Relaxed surfaces of ZnBeTe2 (I-42d)

Miller indices refer to the conventional cell with roughly a = 5.9 Å, c = 11.7 Å. A slab's termination, or an adsorbate's site, needn't be the most stable one. Unless it was free, the lattice is the bulk crystal's, which may come from another functional.

A (110) slab with CO added as an adsorbate (Be6COTe12Zn6), relaxed in r2SCAN with the first 12 atoms held:
26
Lattice="7.1816 0 0 -2.3377 6.7904 0 0 0 24.904" pbc="T T F"
Te 2.524 6.03 5.701
Te -0.108 2.479 5.937
Be 6.895 0.165 6.502
Zn 2.153 3.604 6.49
Be -1.1 3.346 8.007
Te -1.131 5.817 7.968
Zn 1.36 6.724 7.963
Te 3.756 2.563 8.231
Te 0.146 2.599 10.031
Be 2.494 3.341 10.204
Te 2.445 5.808 10.221
Zn -2.266 6.752 10.185
Te 3.616 2.41 12.177
Zn -1.103 3.361 12.217
Be 1.329 6.735 12.205
Te -1.019 5.993 12.372
Te 2.588 5.959 14.185
Te 0.035 2.424 14.414
Zn 2.531 3.32 14.427
Be -2.26 6.742 14.389
Zn 3.333 0.216 15.937
Be 5.924 3.466 16.201
Te -1.28 5.911 16.471
Te 3.668 2.651 16.7
C -0.445 2.985 17.659
O 0.032 2.694 18.64

A (110) slab with CO added as an adsorbate (Be6COTe12Zn6), relaxed in r2SCAN with the first 12 atoms held:
26
Lattice="7.1816 0 0 -2.3377 6.7904 0 0 0 24.904" pbc="T T F"
Te 2.524 6.03 5.701
Te -0.108 2.479 5.937
Be 6.895 0.165 6.502
Zn 2.153 3.604 6.49
Be -1.1 3.346 8.007
Te -1.131 5.817 7.968
Zn 1.36 6.724 7.963
Te 3.756 2.563 8.231
Te 0.146 2.599 10.031
Be 2.494 3.341 10.204
Te 2.445 5.808 10.221
Zn -2.266 6.752 10.185
Te 3.618 2.411 12.176
Zn -1.095 3.357 12.221
Be 1.323 6.738 12.203
Te -1.02 5.994 12.371
Te 2.581 5.965 14.169
Te 0.04 2.421 14.442
Zn 2.531 3.33 14.417
Be -2.267 6.739 14.381
Be 5.722 3.558 15.907
Zn 3.49 0.061 16.15
Te -1.273 5.874 16.448
Te 3.684 2.627 16.679
C 2.069 6.11 17.94
O 2.366 5.906 19.006

A (110) slab with CO added as an adsorbate (Be6COTe12Zn6), relaxed in r2SCAN with the first 12 atoms held:
26
Lattice="7.1816 0 0 -2.3377 6.7904 0 0 0 24.904" pbc="T T F"
Te 2.524 6.03 5.701
Te -0.108 2.479 5.937
Be 6.895 0.165 6.502
Zn 2.153 3.604 6.49
Be -1.1 3.346 8.007
Te -1.131 5.817 7.968
Zn 1.36 6.724 7.963
Te 3.756 2.563 8.231
Te 0.146 2.599 10.031
Be 2.494 3.341 10.204
Te 2.445 5.808 10.221
Zn -2.266 6.752 10.185
Te 3.613 2.41 12.183
Zn -1.098 3.354 12.22
Be 1.323 6.734 12.201
Te -1.024 5.991 12.373
Te 2.584 5.953 14.174
Te 0.037 2.417 14.436
Zn 2.529 3.323 14.443
Be -2.273 6.737 14.394
Zn 3.321 0.197 15.922
Be 5.726 3.553 15.904
Te -1.285 5.869 16.463
Te 3.694 2.625 16.702
O 1.885 5.612 19.118
C 1.332 4.654 19.335
